Relaxed structures from a DFT study of these cases:
- atomic N on the Al/Ir-terminated IrAl(110) surface; 2.0 N atoms/nm²
- subsurface interstitial N under the Al/Ir-terminated IrAl(110) surface; 2.0 N atoms/nm²
- inward diffusion of N at the Al/Ir-terminated IrAl(110) surface; 2.0 N atoms/nm²
- outward diffusion of N at the Al/Ir-terminated IrAl(110) surface; 2.0 N atoms/nm²
- the transition state for diffusion of N into the Al/Ir-terminated IrAl(110) surface; 2.0 N atoms/nm²

They can include metastable forms, forms that only their symmetry keeps from distorting, and reference structures, such as a clean host or a free molecule. Many lattices were held, and may come from another functional. Learned potentials proposed many of the starting structures, and made any amorphous part.

A slab (24 Al, 24 Ir and 1 N atoms), relaxed in rev-vdW-DF2 with the first 16 atoms held:
49
Lattice="7.3646 0 0 -2.4549 6.9434 0 0 0 24.1" pbc="T T F"
Al 3.682 0 5.5
Ir 6.137 0.868 5.5
Al 1.227 1.736 5.5
Ir 3.682 2.604 5.5
Al -1.227 3.472 5.5
Ir 1.227 4.34 5.5
Al 3.682 5.207 5.5
Ir -1.227 6.075 5.5
Al 0 0 7.626
Ir 2.455 0.868 7.626
Al 4.91 1.736 7.626
Ir 0 2.604 7.626
Al 2.455 3.472 7.626
Ir 4.91 4.34 7.626
Al 0 5.207 7.626
Ir 2.455 6.075 7.626
Al 3.683 0 9.737
Al 1.229 1.732 9.736
Al 6.135 3.469 9.73
Al 3.679 5.208 9.736
Ir 6.136 0.866 9.755
Ir 3.681 2.602 9.755
Ir 1.226 4.337 9.757
Ir -1.229 6.073 9.757
Al 7.355 0.011 11.9
Ir 2.462 0.868 11.867
Al 4.912 1.737 11.904
Ir 0 2.601 11.851
Al 2.469 3.465 11.901
Ir 4.909 4.338 11.851
Al 0.004 5.212 11.896
Ir 2.453 6.081 11.867
Ir 1.239 4.32 13.95
Ir -1.25 6.079 13.949
Ir 6.136 0.899 13.997
Al 1.218 1.744 14.003
Ir 3.713 2.613 13.998
Al -1.219 3.483 14.003
Al 3.694 5.201 14.003
Al 3.684 0.003 14.055
Ir 2.367 0.922 16.024
Ir 2.536 6.011 16.024
Ir 0.004 2.727 16.091
Ir 5.025 4.385 16.091
Al 0.09 5.335 16.198
Al -0.01 0.027 16.301
Al 2.483 3.471 16.301
Al 4.713 1.458 16.502
N 5.694 2.845 17.186

A slab (24 Al, 24 Ir and 1 N atoms), relaxed in rev-vdW-DF2 with the first 16 atoms held:
49
Lattice="7.3646 0 0 -2.4549 6.9434 0 0 0 24.1" pbc="T T F"
Al 3.682 0 5.5
Ir 6.137 0.868 5.5
Al 1.227 1.736 5.5
Ir 3.682 2.604 5.5
Al -1.227 3.472 5.5
Ir 1.227 4.34 5.5
Al 3.682 5.207 5.5
Ir -1.227 6.075 5.5
Al 0 0 7.626
Ir 2.455 0.868 7.626
Al 4.91 1.736 7.626
Ir 0 2.604 7.626
Al 2.455 3.472 7.626
Ir 4.91 4.34 7.626
Al 0 5.207 7.626
Ir 2.455 6.075 7.626
Ir 6.129 0.857 9.75
Al 1.23 1.733 9.73
Al 6.134 3.473 9.73
Ir 1.235 4.35 9.75
Al 3.676 5.211 9.745
Al 1.233 6.938 9.745
Ir 3.682 2.603 9.754
Ir -1.228 6.075 9.754
Ir 0 2.604 11.784
Ir 2.461 0.862 11.863
Al 4.902 1.743 11.889
Al 2.463 3.464 11.89
Ir 4.903 4.344 11.863
Al -0.009 5.212 11.889
Ir 2.456 6.076 11.899
Al -2.445 6.938 11.889
Ir 6.157 0.895 13.902
Ir 1.211 4.315 13.902
Ir 3.683 2.604 13.982
Ir -1.226 6.076 13.982
Al 1.422 1.599 14.079
Al 5.945 3.608 14.079
Al 3.647 5.235 14.109
Al 1.267 6.918 14.109
N 0.002 2.605 14.644
Ir 2.457 6.077 16.115
Ir 2.472 0.859 16.164
Ir 4.898 4.351 16.164
Al 4.876 1.747 16.418
Al 2.495 3.464 16.418
Al -0.019 5.24 16.418
Al -2.431 6.913 16.418
Ir 0.004 2.605 16.597

A slab (24 Al, 24 Ir and 1 N atoms), relaxed in rev-vdW-DF2 with the first 16 atoms held:
49
Lattice="7.3646 0 0 -2.4549 6.9434 0 0 0 24.1" pbc="T T F"
Al 3.682 0 5.5
Ir 6.137 0.868 5.5
Al 1.227 1.736 5.5
Ir 3.682 2.604 5.5
Al -1.227 3.472 5.5
Ir 1.227 4.34 5.5
Al 3.682 5.207 5.5
Ir -1.227 6.075 5.5
Al 0 0 7.626
Ir 2.455 0.868 7.626
Al 4.91 1.736 7.626
Ir 0 2.604 7.626
Al 2.455 3.472 7.626
Ir 4.91 4.34 7.626
Al 0 5.207 7.626
Ir 2.455 6.075 7.626
Al 1.224 1.731 9.74
Al 6.135 3.465 9.736
Al 3.678 5.201 9.733
Al 1.222 6.939 9.736
Ir 6.137 0.863 9.76
Ir 3.677 2.597 9.755
Ir 1.223 4.332 9.755
Ir -1.231 6.073 9.76
Al 0.002 0.002 11.893
Ir 2.451 0.854 11.871
Al 4.901 1.723 11.89
Ir -0.012 2.595 11.871
Al 2.443 3.455 11.894
Ir 4.894 4.325 11.859
Al -0.009 5.194 11.89
Ir 2.447 6.055 11.859
Ir 6.108 0.831 13.965
Ir 3.662 2.525 13.973
Al 6.129 3.434 14.025
Ir 1.16 4.294 13.972
Al 3.726 5.27 13.958
Ir -1.252 6.035 13.964
Al 1.195 6.923 14.025
Al 1.188 1.68 14.094
N 2.948 4.169 15.298
Ir 2.413 0.745 16.078
Ir -0.101 2.523 16.077
Ir 4.963 4.189 16.073
Ir 2.296 6.076 16.073
Al 4.869 6.885 16.259
Al 4.858 1.627 16.465
Al -0.085 5.123 16.465
Al 2.245 3.174 16.717

A slab (24 Al, 24 Ir and 1 N atoms), relaxed in rev-vdW-DF2 with the first 16 atoms held:
49
Lattice="7.3646 0 0 -2.4549 6.9434 0 0 0 24.1" pbc="T T F"
Al 3.682 0 5.5
Ir 6.137 0.868 5.5
Al 1.227 1.736 5.5
Ir 3.682 2.604 5.5
Al -1.227 3.472 5.5
Ir 1.227 4.34 5.5
Al 3.682 5.207 5.5
Ir -1.227 6.075 5.5
Al 0 0 7.626
Ir 2.455 0.868 7.626
Al 4.91 1.736 7.626
Ir 0 2.604 7.626
Al 2.455 3.472 7.626
Ir 4.91 4.34 7.626
Al 0 5.207 7.626
Ir 2.455 6.075 7.626
Al 3.656 0.015 9.694
Ir 6.161 0.902 9.702
Al 3.705 5.188 9.694
Al 1.211 1.728 9.779
Ir 3.654 2.599 9.765
Al 6.135 3.454 9.779
Ir 1.212 4.318 9.78
Ir -1.223 6.047 9.765
Ir 2.523 6.173 11.606
Ir 2.435 0.793 11.886
Al 4.858 1.737 11.908
Ir -0.033 2.558 11.933
Ir 4.845 4.296 11.886
Al -2.437 6.895 11.908
Al 2.394 3.463 11.991
Al 0.012 5.147 11.992
N 1.94 5.349 13.323
Ir 6.052 0.748 13.941
Ir 3.527 2.431 14.031
Ir -1.339 5.872 14.031
Al 1.104 1.472 14.158
Al 5.929 3.268 14.158
Al 3.586 5.051 14.21
Al 1.111 6.801 14.21
Ir 0.932 3.923 14.288
Ir 2.297 0.654 16.178
Ir -0.189 2.337 16.25
Ir 4.761 4.12 16.177
Ir 2.315 5.878 16.26
Al 4.741 1.519 16.384
Al 4.761 6.712 16.385
Al 2.308 3.254 16.465
Al -0.156 4.996 16.465

A slab (24 Al, 24 Ir and 1 N atoms), relaxed in rev-vdW-DF2 with the first 16 atoms held:
49
Lattice="7.3646 0 0 -2.4549 6.9434 0 0 0 24.1" pbc="T T F"
Al 3.682 0 5.5
Ir 6.137 0.868 5.5
Al 1.227 1.736 5.5
Ir 3.682 2.604 5.5
Al -1.227 3.472 5.5
Ir 1.227 4.34 5.5
Al 3.682 5.207 5.5
Ir -1.227 6.075 5.5
Al 0 0 7.626
Ir 2.455 0.868 7.626
Al 4.91 1.736 7.626
Ir 0 2.604 7.626
Al 2.455 3.472 7.626
Ir 4.91 4.34 7.626
Al 0 5.207 7.626
Ir 2.455 6.075 7.626
Al 3.695 0.003 9.742
Ir 6.141 0.887 9.748
Al 1.234 1.744 9.74
Al -1.228 3.485 9.742
Al 3.674 5.196 9.731
Ir -1.211 6.085 9.748
Ir 3.686 2.609 9.766
Ir 1.231 4.345 9.766
Al 4.826 6.824 11.74
Ir 2.549 0.861 11.879
Al 4.911 1.755 11.905
Ir -0.037 2.689 11.879
Al 2.481 3.509 11.939
Ir 4.923 4.364 11.89
Al 0.018 5.214 11.905
Ir 2.474 6.096 11.89
N 0.669 0.946 13.026
Ir 6.106 0.983 14.03
Ir 3.74 2.672 13.998
Ir 1.273 4.416 13.998
Ir -1.109 6.084 14.03
Al 3.719 5.259 14.116
Al 3.745 0.081 14.155
Al -1.171 3.557 14.155
Al 1.391 1.967 14.368
Ir 4.951 4.422 16.127
Ir 2.52 6.142 16.127
Ir 2.528 0.907 16.196
Ir 0.013 2.685 16.196
Al 4.95 1.811 16.405
Al 0.058 5.27 16.405
Al 0.055 0.077 16.456
Al 2.516 3.557 16.46

A slab (24 Al, 24 Ir and 1 N atoms), relaxed in rev-vdW-DF2 with the first 16 atoms held:
49
Lattice="7.3646 0 0 -2.4549 6.9434 0 0 0 24.1" pbc="T T F"
Al 3.682 0 5.5
Ir 6.137 0.868 5.5
Al 1.227 1.736 5.5
Ir 3.682 2.604 5.5
Al -1.227 3.472 5.5
Ir 1.227 4.34 5.5
Al 3.682 5.207 5.5
Ir -1.227 6.075 5.5
Al 0 0 7.626
Ir 2.455 0.868 7.626
Al 4.91 1.736 7.626
Ir 0 2.604 7.626
Al 2.455 3.472 7.626
Ir 4.91 4.34 7.626
Al 0 5.207 7.626
Ir 2.455 6.075 7.626
Ir 3.676 2.585 9.74
Al 6.119 3.478 9.742
Ir 1.212 4.328 9.74
Al 3.694 5.224 9.732
Al 1.24 6.929 9.742
Ir 6.146 0.871 9.756
Al 1.225 1.732 9.779
Ir -1.227 6.085 9.756
Al 2.54 3.592 11.747
Al 7.364 -0.001 11.928
Ir 2.599 0.756 11.905
Al 4.93 1.726 11.892
Ir -0.154 2.703 11.905
Ir 4.877 4.344 11.877
Al -0.016 5.223 11.892
Ir 2.469 6.046 11.878
N 1.715 2.425 12.88
Ir 6.095 0.802 13.994
Ir 3.718 2.474 14.006
Ir 1.093 4.33 14.007
Ir -1.277 6.014 13.993
Al 6.056 3.401 14.149
Al 3.635 5.141 14.092
Al 1.186 6.844 14.148
Al 1.082 1.531 14.346
Ir 4.851 4.297 16.115
Ir 2.432 6.007 16.115
Ir 2.453 0.799 16.179
Ir -0.064 2.579 16.179
Al 4.878 1.684 16.365
Al 2.412 3.412 16.387
Al -0.04 5.16 16.365
Al 4.861 6.876 16.436

A slab (24 Al, 24 Ir and 1 N atoms), relaxed in rev-vdW-DF2 with the first 16 atoms held:
49
Lattice="7.3646 0 0 -2.4549 6.9434 0 0 0 24.1" pbc="T T F"
Al 3.682 0 5.5
Ir 6.137 0.868 5.5
Al 1.227 1.736 5.5
Ir 3.682 2.604 5.5
Al -1.227 3.472 5.5
Ir 1.227 4.34 5.5
Al 3.682 5.207 5.5
Ir -1.227 6.075 5.5
Al 0 0 7.626
Ir 2.455 0.868 7.626
Al 4.91 1.736 7.626
Ir 0 2.604 7.626
Al 2.455 3.472 7.626
Ir 4.91 4.34 7.626
Al 0 5.207 7.626
Ir 2.455 6.075 7.626
Al 1.229 1.737 9.737
Al -1.226 3.473 9.737
Al 3.682 5.207 9.737
Al 1.227 6.943 9.737
Ir 6.138 0.868 9.759
Ir 3.685 2.603 9.751
Ir 1.228 4.34 9.751
Ir -1.229 6.077 9.751
Al -0.002 0.003 11.891
Ir 2.456 0.869 11.851
Al 4.914 1.735 11.891
Ir 0.013 2.621 11.862
Al 2.458 3.472 11.9
Ir 4.911 4.341 11.851
Al 0 5.21 11.9
Ir 2.444 6.059 11.862
Ir 6.138 0.869 13.909
Ir 3.683 2.606 13.95
Ir -1.225 6.077 13.95
Al 3.685 0.009 14.026
Al 1.227 1.73 14.025
Al 6.132 3.469 14.025
Ir 1.229 4.342 14.005
Al 3.691 5.213 14.025
Ir 2.457 0.871 16.02
Ir -0.046 2.539 16.006
Ir 4.912 4.342 16.02
Ir 2.506 6.147 16.007
Al 2.403 3.513 16.237
Al 0.056 5.172 16.237
Al 4.682 1.901 16.521
Al -2.223 6.783 16.52
N 6.141 0.873 16.971
